Relaxed structures from a DFT study of these cases:
- dicarbonyl(methylcyclopentadienyl)(nitrosyl)molybdenum adsorbed on a full inhibitor layer of acetylacetone (enol) (bound by Hacac → C5H7O2* + ½ H2; 3.4 per nm²) on bare TiN(100)
- the reaction Mo(MeCp)(CO)2(NO) → O* + C8H7MoNO2* (Mo(MeCp)(CO)2(NO) = dicarbonyl(methylcyclopentadienyl)(nitrosyl)molybdenum) at a full inhibitor layer of acetylacetone (enol) (bound by Hacac → C5H7O2* + ½ H2; 3.4 per nm²) on bare TiN(100)
- the reaction [C5H7O2]* + Mo(MeCp)(CO)2(NO) → [C5H7O2]Mo(MeCp)(CO)(NO)* + CO (Mo(MeCp)(CO)2(NO) = dicarbonyl(methylcyclopentadienyl)(nitrosyl)molybdenum) at a full inhibitor layer of acetylacetone (enol) (bound by Hacac → C5H7O2* + ½ H2; 3.4 per nm²) on bare TiN(100)
- dicarbonyl(methylcyclopentadienyl)(nitrosyl)molybdenum adsorbed on a full inhibitor layer of acetylacetone (enol) (bound by Hacac → C5H7O2* + ½ H2; 3.4 per nm²), less one molecule per cell, on bare TiN(100)
- the reaction Mo(MeCp)(CO)2(NO) → O* + C8H7MoNO2* (Mo(MeCp)(CO)2(NO) = dicarbonyl(methylcyclopentadienyl)(nitrosyl)molybdenum) at a full inhibitor layer of acetylacetone (enol) (bound by Hacac → C5H7O2* + ½ H2; 3.4 per nm²), less one molecule per cell, on bare TiN(100)
- the reaction Mo(MeCp)(CO)2(NO) → Mo(MeCp)(CO)2(NO)* (between the inhibitors; Mo(MeCp)(CO)2(NO) = dicarbonyl(methylcyclopentadienyl)(nitrosyl)molybdenum) at a full inhibitor layer of acetylacetone (enol) (bound by Hacac → C5H7O2* + ½ H2; 3.4 per nm²), less one molecule per cell, on bare TiN(100)
- the reaction [C5H7O2]* + Mo(MeCp)(CO)2(NO) → [C5H7O2]Mo(MeCp)(CO)(NO)* + CO (Mo(MeCp)(CO)2(NO) = dicarbonyl(methylcyclopentadienyl)(nitrosyl)molybdenum) at a full inhibitor layer of acetylacetone (enol) (bound by Hacac → C5H7O2* + ½ H2; 3.4 per nm²), less one molecule per cell, on bare TiN(100)

They can include metastable forms and reference structures, such as a clean host or a free molecule. Learned potentials proposed many of the starting structures, and made any amorphous part.

A slab (C33H42MoN81O13Ti80), relaxed in r2SCAN+rVV10 with the first 80 atoms held:
250
Lattice="13.3585 0 0 0 13.3585 0 0 0 30" pbc="T T F"
N 0 0 6
N 6.679 0 6
Ti 4.676 0.668 6
Ti 11.355 0.668 6
N 2.672 1.336 6
N 9.351 1.336 6
Ti 0.668 2.004 6
Ti 7.347 2.004 6
N 5.343 2.672 6
N 12.023 2.672 6
Ti 3.34 3.34 6
Ti 10.019 3.34 6
N 1.336 4.008 6
N 8.015 4.008 6
Ti 6.011 4.676 6
Ti 12.691 4.676 6
N 4.008 5.343 6
N 10.687 5.343 6
Ti 2.004 6.011 6
Ti 8.683 6.011 6
N 0 6.679 6
N 6.679 6.679 6
Ti 4.676 7.347 6
Ti 11.355 7.347 6
N 2.672 8.015 6
N 9.351 8.015 6
Ti 0.668 8.683 6
Ti 7.347 8.683 6
N 5.343 9.351 6
N 12.023 9.351 6
Ti 3.34 10.019 6
Ti 10.019 10.019 6
N 1.336 10.687 6
N 8.015 10.687 6
Ti 6.011 11.355 6
Ti 12.691 11.355 6
N 4.008 12.023 6
N 10.687 12.023 6
Ti 2.004 12.691 6
Ti 8.683 12.691 6
Ti 0 0 8.112
Ti 6.679 0 8.112
N 4.676 0.668 8.112
N 11.355 0.668 8.112
Ti 2.672 1.336 8.112
Ti 9.351 1.336 8.112
N 0.668 2.004 8.112
N 7.347 2.004 8.112
Ti 5.343 2.672 8.112
Ti 12.023 2.672 8.112
N 3.34 3.34 8.112
N 10.019 3.34 8.112
Ti 1.336 4.008 8.112
Ti 8.015 4.008 8.112
N 6.011 4.676 8.112
N 12.691 4.676 8.112
Ti 4.008 5.343 8.112
Ti 10.687 5.343 8.112
N 2.004 6.011 8.112
N 8.683 6.011 8.112
Ti 0 6.679 8.112
Ti 6.679 6.679 8.112
N 4.676 7.347 8.112
N 11.355 7.347 8.112
Ti 2.672 8.015 8.112
Ti 9.351 8.015 8.112
N 0.668 8.683 8.112
N 7.347 8.683 8.112
Ti 5.343 9.351 8.112
Ti 12.023 9.351 8.112
N 3.34 10.019 8.112
N 10.019 10.019 8.112
Ti 1.336 10.687 8.112
Ti 8.015 10.687 8.112
N 6.011 11.355 8.112
N 12.691 11.355 8.112
Ti 4.008 12.023 8.112
Ti 10.687 12.023 8.112
N 2.004 12.691 8.112
N 8.683 12.691 8.112
N 0.002 0.003 10.246
N 6.678 0.005 10.244
Ti 4.643 0.661 10.218
Ti 11.323 0.651 10.221
Ti 0.699 2.009 10.236
Ti 7.376 2.011 10.232
N 5.345 2.674 10.239
N 12.025 2.669 10.24
Ti 3.308 3.339 10.229
Ti 9.99 3.334 10.23
Ti 6.046 4.691 10.226
Ti 12.726 4.682 10.223
N 4.007 5.342 10.243
N 10.689 5.339 10.242
Ti 1.978 6.02 10.23
Ti 8.654 5.996 10.22
Ti 11.376 7.341 10.222
Ti 4.671 7.352 10.23
N 9.356 8.014 10.236
Ti 0.687 8.672 10.227
Ti 7.34 8.656 10.209
N 5.336 9.353 10.238
N 12.027 9.35 10.238
Ti 3.316 10.027 10.227
Ti 10.023 10.046 10.205
N 8.007 10.688 10.237
Ti 5.987 11.362 10.226
Ti 12.695 11.352 10.231
Ti 2.03 12.679 10.231
Ti 8.709 12.703 10.214
N 2.672 1.333 10.264
N 9.353 1.338 10.261
N 1.336 4.01 10.271
N 8.015 4.005 10.268
N 6.672 6.681 10.259
N 13.356 6.683 10.263
N 2.675 8.015 10.265
N 1.33 10.687 10.265
N 4.009 12.018 10.261
N 10.695 12.021 10.255
Ti 5.353 2.674 12.211
Ti 12.029 2.669 12.213
Ti 10.687 5.35 12.218
Ti 4.012 5.356 12.22
Ti 9.345 8.019 12.209
Ti 5.348 9.35 12.223
Ti 12.013 9.356 12.222
Ti 8.016 10.687 12.215
Ti 0.002 13.346 12.227
Ti 6.682 13.351 12.228
N 4.704 0.671 12.305
N 11.382 0.669 12.314
N 3.357 3.349 12.336
N 10.039 3.35 12.338
N 5.989 4.673 12.333
N 12.667 4.669 12.329
N 2.019 6.008 12.31
N 8.705 6.022 12.323
N 4.677 7.35 12.331
N 0.65 8.689 12.299
N 7.354 8.706 12.338
N 3.35 10.017 12.296
N 10.006 9.999 12.33
N 12.685 11.357 12.335
N 1.988 12.696 12.315
N 8.66 12.68 12.317
Ti 2.669 1.344 12.398
Ti 9.345 1.338 12.396
N 0.654 1.991 12.368
N 7.331 1.99 12.358
Ti 1.337 4.018 12.433
Ti 8.012 4.014 12.432
Ti 0.004 6.684 12.412
Ti 6.686 6.68 12.414
N 11.328 7.357 12.352
Ti 2.669 8.02 12.429
Ti 1.325 10.676 12.428
N 6.033 11.349 12.355
Ti 3.996 12.024 12.402
Ti 10.668 12.023 12.4
O 2.978 1.215 14.385
O 9.628 1.202 14.36
O 1.248 4.086 14.429
O 7.899 4.066 14.412
O 6.749 6.726 14.38
O 13.324 6.671 14.373
O 2.663 8.07 14.372
O 1.352 10.624 14.375
O 4.067 11.947 14.399
O 10.629 11.889 14.394
H 5.245 3.114 14.84
H 11.896 2.975 14.91
C 3.956 1.424 15.172
C 10.547 1.351 15.223
H 3.555 3.534 15.162
H 10.238 3.475 15.24
C 4.357 2.852 15.438
C 11.004 2.751 15.514
C 11.03 12.291 15.528
C 4.611 12.395 15.454
C 0.74 4.078 15.595
C 7.571 4.161 15.635
C 13.015 6.346 15.558
C 6.842 6.561 15.634
C 2.603 8.242 15.628
C 1.641 10.564 15.61
C 4.671 0.395 15.8
H 0.845 1.954 15.797
H 11.373 7.686 15.754
H 6.007 10.832 15.814
C 11.145 0.279 15.9
H 7.513 2.036 15.856
O 7.981 12.651 15.881
H 3.998 6.679 16.049
H 12.141 10.538 16.038
H 5.695 8.3 16.133
H 0.44 12.251 16.14
H 2.155 12.567 16.083
C 13.356 5.127 16.158
C 2.154 9.42 16.244
C 7.143 5.346 16.257
C 12.246 7.377 16.336
H 7.434 8.49 16.29
C 0.976 2.841 16.422
H 2.324 6.28 16.401
C 5.216 11.359 16.355
C 1.413 11.826 16.393
C 7.696 2.917 16.473
H 4.659 2.999 16.477
C 3.069 7.08 16.462
C 6.605 7.795 16.464
H 12.878 8.261 16.464
C 11.397 11.198 16.492
H 5.322 0.669 16.621
H 11.31 2.877 16.552
H 4.443 10.623 16.594
H 10.5 10.596 16.67
H 11.707 0.507 16.798
H 2.01 2.822 16.775
H 8.712 2.827 16.866
N 8.07 12.758 17.044
H 13.012 4.979 17.174
H 0.318 2.795 17.289
H 7.015 2.939 17.322
H 7.04 5.311 17.334
H 11.926 7.017 17.313
H 2.246 9.466 17.323
H 5.623 11.784 17.272
H 11.767 11.579 17.443
H 3.214 7.344 17.509
H 6.539 7.578 17.53
H 1.486 11.675 17.47
H 7.573 9.816 18.393
C 9.517 0.84 18.91
Mo 8.167 12.758 18.865
O 10.332 1.656 18.978
C 6.759 0.758 19.077
H 10.126 10.368 19.072
O 5.902 1.514 19.248
C 7.892 10.441 19.214
C 9.24 10.742 19.563
H 5.962 11.077 20.135
C 7.04 11.116 20.122
C 9.227 11.604 20.696
H 11.268 12.263 20.754
C 7.87 11.837 21.037
C 10.426 12.108 21.429
H 7.526 12.448 21.858
H 10.215 13.052 21.932
H 10.735 11.384 22.187

A slab (C33H42MoN81O13Ti80), relaxed in r2SCAN+rVV10 with the first 80 atoms held:
250
Lattice="13.3585 0 0 0 13.3585 0 0 0 30" pbc="T T F"
N 0 0 6
N 6.679 0 6
Ti 4.676 0.668 6
Ti 11.355 0.668 6
N 2.672 1.336 6
N 9.351 1.336 6
Ti 0.668 2.004 6
Ti 7.347 2.004 6
N 5.343 2.672 6
N 12.023 2.672 6
Ti 3.34 3.34 6
Ti 10.019 3.34 6
N 1.336 4.008 6
N 8.015 4.008 6
Ti 6.011 4.676 6
Ti 12.691 4.676 6
N 4.008 5.343 6
N 10.687 5.343 6
Ti 2.004 6.011 6
Ti 8.683 6.011 6
N 0 6.679 6
N 6.679 6.679 6
Ti 4.676 7.347 6
Ti 11.355 7.347 6
N 2.672 8.015 6
N 9.351 8.015 6
Ti 0.668 8.683 6
Ti 7.347 8.683 6
N 5.343 9.351 6
N 12.023 9.351 6
Ti 3.34 10.019 6
Ti 10.019 10.019 6
N 1.336 10.687 6
N 8.015 10.687 6
Ti 6.011 11.355 6
Ti 12.691 11.355 6
N 4.008 12.023 6
N 10.687 12.023 6
Ti 2.004 12.691 6
Ti 8.683 12.691 6
Ti 0 0 8.112
Ti 6.679 0 8.112
N 4.676 0.668 8.112
N 11.355 0.668 8.112
Ti 2.672 1.336 8.112
Ti 9.351 1.336 8.112
N 0.668 2.004 8.112
N 7.347 2.004 8.112
Ti 5.343 2.672 8.112
Ti 12.023 2.672 8.112
N 3.34 3.34 8.112
N 10.019 3.34 8.112
Ti 1.336 4.008 8.112
Ti 8.015 4.008 8.112
N 6.011 4.676 8.112
N 12.691 4.676 8.112
Ti 4.008 5.343 8.112
Ti 10.687 5.343 8.112
N 2.004 6.011 8.112
N 8.683 6.011 8.112
Ti 0 6.679 8.112
Ti 6.679 6.679 8.112
N 4.676 7.347 8.112
N 11.355 7.347 8.112
Ti 2.672 8.015 8.112
Ti 9.351 8.015 8.112
N 0.668 8.683 8.112
N 7.347 8.683 8.112
Ti 5.343 9.351 8.112
Ti 12.023 9.351 8.112
N 3.34 10.019 8.112
N 10.019 10.019 8.112
Ti 1.336 10.687 8.112
Ti 8.015 10.687 8.112
N 6.011 11.355 8.112
N 12.691 11.355 8.112
Ti 4.008 12.023 8.112
Ti 10.687 12.023 8.112
N 2.004 12.691 8.112
N 8.683 12.691 8.112
N 0 0.001 10.242
N 6.677 0.005 10.244
Ti 4.642 0.663 10.221
Ti 11.319 0.651 10.224
Ti 0.698 2.006 10.228
Ti 7.378 2.009 10.233
N 5.343 2.675 10.241
N 12.022 2.668 10.238
Ti 3.31 3.336 10.234
Ti 9.99 3.329 10.234
Ti 6.044 4.693 10.224
Ti 12.723 4.682 10.215
N 4.008 5.342 10.246
N 10.688 5.338 10.24
Ti 1.98 6.023 10.229
Ti 8.656 5.999 10.214
Ti 11.377 7.341 10.223
Ti 4.673 7.351 10.233
N 9.358 8.014 10.235
Ti 0.693 8.674 10.227
Ti 7.342 8.657 10.207
N 12.029 9.349 10.237
N 5.339 9.353 10.239
Ti 3.319 10.029 10.228
Ti 10.024 10.047 10.207
N 8.009 10.689 10.24
Ti 12.699 11.349 10.229
Ti 5.99 11.361 10.227
Ti 2.03 12.682 10.229
Ti 8.709 12.707 10.219
N 2.672 1.335 10.269
N 9.352 1.337 10.273
N 1.336 4.011 10.263
N 8.014 4.005 10.26
N -0.001 6.684 10.261
N 6.672 6.681 10.259
N 2.678 8.015 10.267
N 1.333 10.687 10.266
N 4.01 12.02 10.259
N 10.695 12.021 10.255
Ti 5.34 2.676 12.214
Ti 12.013 2.669 12.209
Ti 10.685 5.349 12.22
Ti 4.008 5.356 12.227
Ti 9.35 8.019 12.21
Ti 5.352 9.348 12.225
Ti 12.02 9.351 12.221
Ti 8.019 10.683 12.221
Ti 13.356 13.346 12.218
Ti 6.678 13.352 12.222
N 4.699 0.679 12.323
N 11.378 0.67 12.33
N 0.65 1.996 12.337
N 7.331 1.995 12.348
N 5.987 4.674 12.325
N 12.663 4.672 12.301
N 2.017 6.007 12.317
N 8.708 6.024 12.316
N 4.681 7.347 12.34
N 11.332 7.351 12.349
N 0.656 8.685 12.302
N 7.36 8.702 12.33
N 3.356 10.013 12.3
N 10.012 9.994 12.333
N 12.691 11.351 12.327
N 1.986 12.696 12.306
N 8.662 12.679 12.32
Ti 2.669 1.335 12.425
Ti 9.357 1.321 12.445
N 10.037 3.349 12.363
N 3.354 3.355 12.364
Ti 1.338 4.004 12.388
Ti 8.026 4.002 12.393
Ti 0.01 6.679 12.394
Ti 6.7 6.679 12.406
Ti 2.68 8.022 12.429
Ti 1.338 10.679 12.43
N 6.034 11.347 12.357
Ti 4 12.025 12.401
Ti 10.68 12.014 12.402
O 10.642 11.963 14.345
O 9.484 1.227 14.444
O 2.771 1.289 14.417
O 1.027 4.132 14.399
O 7.801 4.176 14.372
O 13.247 6.73 14.403
O 6.753 6.809 14.409
O 2.632 8.061 14.379
O 1.348 10.643 14.387
O 3.997 12.065 14.353
H 12.174 2.121 14.886
H 5.577 2.379 14.927
H 0.539 1.798 15.148
C 0.03 3.883 15.143
H 7.237 1.888 15.253
C 6.908 4.007 15.258
C 12.558 6.231 15.347
C 13.069 2.439 15.441
H 11.043 7.72 15.398
C 6.466 2.601 15.536
C 4.278 12.363 15.549
C 3.322 1.319 15.563
C 6.371 6.415 15.552
C 2.244 8.072 15.589
C 1.387 10.434 15.638
C 10.756 12.137 15.594
C 9.875 1.126 15.65
H 3.344 3.45 15.713
C 12.557 4.874 15.694
H 1.864 6.004 15.817
H 12.074 10.482 15.809
H 5.63 10.74 15.797
H 9.678 3.239 15.911
C 6.32 5.073 15.956
H 5.158 8.112 16.014
O 8.102 10.512 16.017
C 4.036 0.257 16.133
C 11.695 7.199 16.105
H 0.294 12.229 16.059
C 1.715 9.202 16.23
C 10.44 13.338 16.237
H 3.475 6.48 16.308
C 2.425 6.783 16.339
C 3.15 2.588 16.356
H 11.84 4.555 16.441
H 10.457 10.207 16.43
C 11.257 10.948 16.364
C 4.857 11.254 16.372
C 9.687 2.34 16.526
H 12.818 2.294 16.494
C 5.935 7.506 16.49
C 1.074 11.616 16.515
H 6.161 2.455 16.572
H 12.34 7.96 16.555
H 4.066 10.523 16.577
H 1.965 12.246 16.594
H 2.113 2.68 16.688
H 6.786 8.17 16.667
H 5.773 4.841 16.862
H 11.095 6.721 16.877
H 8.726 2.278 17.045
H 4.402 0.401 17.142
H 3.8 2.616 17.23
N 8.022 10.736 17.172
H 10.652 0.038 17.297
H 10.462 2.403 17.291
H 1.562 9.125 17.3
H 5.276 11.608 17.311
H 2.093 6.847 17.375
H 5.571 7.122 17.443
H 11.587 11.201 17.369
H 0.772 11.318 17.519
O 7.026 0.662 18.502
H 5.186 9.343 18.635
C 7.332 12.916 18.655
Mo 7.756 11.02 18.953
H 7.421 7.98 19.27
C 5.888 9.601 19.415
C 9.602 11.58 19.355
H 4.145 11.782 19.369
O 10.672 11.895 19.659
C 7.068 8.879 19.751
C 5.784 10.728 20.272
C 4.644 11.692 20.334
H 4.976 12.684 20.643
C 7.704 9.561 20.817
C 6.915 10.702 21.143
H 3.902 11.349 21.059
H 8.622 9.264 21.3
H 7.119 11.412 21.93

A slab (C33H42MoN81O13Ti80), relaxed in r2SCAN+rVV10 with the first 80 atoms held:
250
Lattice="13.3585 0 0 0 13.3585 0 0 0 30" pbc="T T F"
N 0 0 6
N 6.679 0 6
Ti 4.676 0.668 6
Ti 11.355 0.668 6
N 2.672 1.336 6
N 9.351 1.336 6
Ti 0.668 2.004 6
Ti 7.347 2.004 6
N 5.343 2.672 6
N 12.023 2.672 6
Ti 3.34 3.34 6
Ti 10.019 3.34 6
N 1.336 4.008 6
N 8.015 4.008 6
Ti 6.011 4.676 6
Ti 12.691 4.676 6
N 4.008 5.343 6
N 10.687 5.343 6
Ti 2.004 6.011 6
Ti 8.683 6.011 6
N 0 6.679 6
N 6.679 6.679 6
Ti 4.676 7.347 6
Ti 11.355 7.347 6
N 2.672 8.015 6
N 9.351 8.015 6
Ti 0.668 8.683 6
Ti 7.347 8.683 6
N 5.343 9.351 6
N 12.023 9.351 6
Ti 3.34 10.019 6
Ti 10.019 10.019 6
N 1.336 10.687 6
N 8.015 10.687 6
Ti 6.011 11.355 6
Ti 12.691 11.355 6
N 4.008 12.023 6
N 10.687 12.023 6
Ti 2.004 12.691 6
Ti 8.683 12.691 6
Ti 0 0 8.112
Ti 6.679 0 8.112
N 4.676 0.668 8.112
N 11.355 0.668 8.112
Ti 2.672 1.336 8.112
Ti 9.351 1.336 8.112
N 0.668 2.004 8.112
N 7.347 2.004 8.112
Ti 5.343 2.672 8.112
Ti 12.023 2.672 8.112
N 3.34 3.34 8.112
N 10.019 3.34 8.112
Ti 1.336 4.008 8.112
Ti 8.015 4.008 8.112
N 6.011 4.676 8.112
N 12.691 4.676 8.112
Ti 4.008 5.343 8.112
Ti 10.687 5.343 8.112
N 2.004 6.011 8.112
N 8.683 6.011 8.112
Ti 0 6.679 8.112
Ti 6.679 6.679 8.112
N 4.676 7.347 8.112
N 11.355 7.347 8.112
Ti 2.672 8.015 8.112
Ti 9.351 8.015 8.112
N 0.668 8.683 8.112
N 7.347 8.683 8.112
Ti 5.343 9.351 8.112
Ti 12.023 9.351 8.112
N 3.34 10.019 8.112
N 10.019 10.019 8.112
Ti 1.336 10.687 8.112
Ti 8.015 10.687 8.112
N 6.011 11.355 8.112
N 12.691 11.355 8.112
Ti 4.008 12.023 8.112
Ti 10.687 12.023 8.112
N 2.004 12.691 8.112
N 8.683 12.691 8.112
N 6.681 0 10.238
N 13.352 0.001 10.241
Ti 4.642 0.651 10.211
Ti 11.31 0.662 10.224
Ti 0.693 2.012 10.221
Ti 7.387 2.007 10.229
N 5.345 2.667 10.229
N 12.014 2.677 10.243
Ti 3.308 3.336 10.216
Ti 9.985 3.366 10.247
Ti 6.047 4.677 10.204
Ti 12.693 4.699 10.24
N 4.007 5.343 10.231
Ti 1.975 6.016 10.226
Ti 8.691 6.032 10.24
N 6.675 6.681 10.231
Ti 4.664 7.364 10.227
N 9.363 8.018 10.244
Ti 0.689 8.667 10.234
Ti 7.401 8.676 10.201
N 5.347 9.35 10.25
N 12.028 9.349 10.246
Ti 3.316 10.036 10.232
Ti 10 10.021 10.239
Ti 6.023 11.342 10.225
Ti 12.692 11.337 10.241
Ti 2.022 12.678 10.222
Ti 8.698 12.652 10.238
N 2.67 1.33 10.252
N 9.349 1.333 10.267
N 1.324 4.013 10.26
N 8.014 4.017 10.276
N 10.685 5.353 10.272
N 13.346 6.686 10.275
Ti 11.334 7.362 10.263
N 2.675 8.016 10.264
N 1.332 10.685 10.271
N 8.017 10.683 10.264
N 4.016 12.015 10.262
N 10.695 12.018 10.272
Ti 5.343 2.667 12.195
Ti 12.017 2.681 12.212
Ti 4.005 5.349 12.201
N 7.342 8.635 12.182
Ti 5.359 9.362 12.249
Ti 6.679 13.348 12.212
Ti 0.001 13.352 12.213
N 4.701 0.672 12.298
N 11.37 0.681 12.323
N 0.646 1.986 12.337
N 3.357 3.343 12.323
N 5.976 4.663 12.293
N 12.664 4.667 12.327
N 2.018 5.996 12.3
N 8.673 6.043 12.279
Ti 6.684 6.669 12.342
N 4.677 7.345 12.321
N 11.344 7.37 12.312
N 0.677 8.682 12.295
Ti 12.064 9.355 12.306
N 3.373 10.015 12.316
N 10.059 10.033 12.255
N 6.001 11.377 12.275
N 12.706 11.372 12.333
N 1.994 12.697 12.309
N 8.652 12.653 12.342
Ti 2.666 1.336 12.374
Ti 9.335 1.361 12.398
N 7.325 1.993 12.352
N 10.017 3.356 12.359
Ti 1.347 3.988 12.403
Ti 7.984 4.001 12.443
Ti 10.646 5.395 12.374
Ti 0.02 6.645 12.438
Ti 2.678 8.014 12.427
Ti 1.359 10.69 12.442
Ti 4.001 12.036 12.41
Ti 10.675 12.04 12.43
Ti 9.288 8.12 12.744
Ti 8.003 10.627 12.674
O 6.72 6.653 14.249
N 8.462 9.631 14.267
O 7.129 10.049 14.319
O 2.923 1.229 14.358
O 9.464 1.276 14.372
O 1.246 3.943 14.358
O 7.756 4.092 14.442
O 0.03 6.548 14.406
O 2.632 7.954 14.374
O 12.163 9.314 14.433
O 1.509 10.66 14.404
O 4.163 12.017 14.411
O 10.711 12.08 14.413
O 10.376 5.786 14.503
C 9.876 6.875 14.756
C 11.067 9.039 14.847
H 4.978 3.331 14.921
H 11.469 3.273 15.062
C 3.875 1.509 15.155
H 3.255 3.562 15.211
C 10.305 1.509 15.294
H 0.377 1.711 15.415
H 9.784 3.59 15.358
C 6.347 6.493 15.446
H 4.837 7.949 15.415
C 4.725 12.536 15.426
C 4.114 2.956 15.486
C 0.634 3.827 15.472
C 11.173 12.543 15.503
C 10.599 2.934 15.638
C 7.246 4.176 15.604
C 13.235 6.2 15.611
C 2.588 8.147 15.63
Mo 9.463 8.537 15.639
C 1.934 10.577 15.598
C 4.696 0.544 15.742
H 12.876 11.318 15.705
H 6.381 11.277 15.808
H 1.705 12.699 15.823
H 7.445 2.066 15.903
H 6.382 8.536 15.897
C 11.005 0.498 15.955
H 3.525 6.26 16.04
C 5.7 7.7 16.032
C 0.664 2.48 16.136
C 0.01 4.888 16.106
C 6.562 5.292 16.124
C 2.363 9.394 16.22
H 0.053 8.189 16.344
C 5.472 11.604 16.326
C 12.03 11.631 16.316
C 1.914 11.827 16.442
H 5.34 0.87 16.549
H 1.678 2.235 16.457
C 7.409 2.976 16.502
H 4.369 3.092 16.538
C 2.815 6.944 16.506
H 11.826 7.474 16.492
H 4.874 10.702 16.479
H 11.482 10.72 16.544
H 1.887 6.386 16.628
C 12.892 7.265 16.592
H 10.872 3.055 16.688
H 11.569 0.782 16.834
H 2.872 11.966 16.944
H 0.001 2.444 16.999
H 8.356 3.05 17.045
H 13.023 4.724 17.12
H 6.194 5.211 17.139
H 5.405 7.6 17.073
H 6.612 2.917 17.243
H 1.162 11.743 17.226
H 12.367 12.104 17.236
H 10.489 5.708 17.325
H 2.516 9.455 17.292
H 7.165 9.794 17.343
H 5.725 12.062 17.282
H 3.166 7.227 17.498
C 8.093 9.277 17.524
H 9.562 10.947 17.532
H 13.105 6.964 17.617
C 9.365 9.889 17.614
H 7.494 7.135 17.714
C 8.261 7.889 17.71
C 9.641 7.615 17.911
C 10.32 8.86 17.859
H 11.378 9.007 18.013
C 10.199 6.259 18.224
H 9.45 5.662 18.748
H 11.077 6.333 18.867
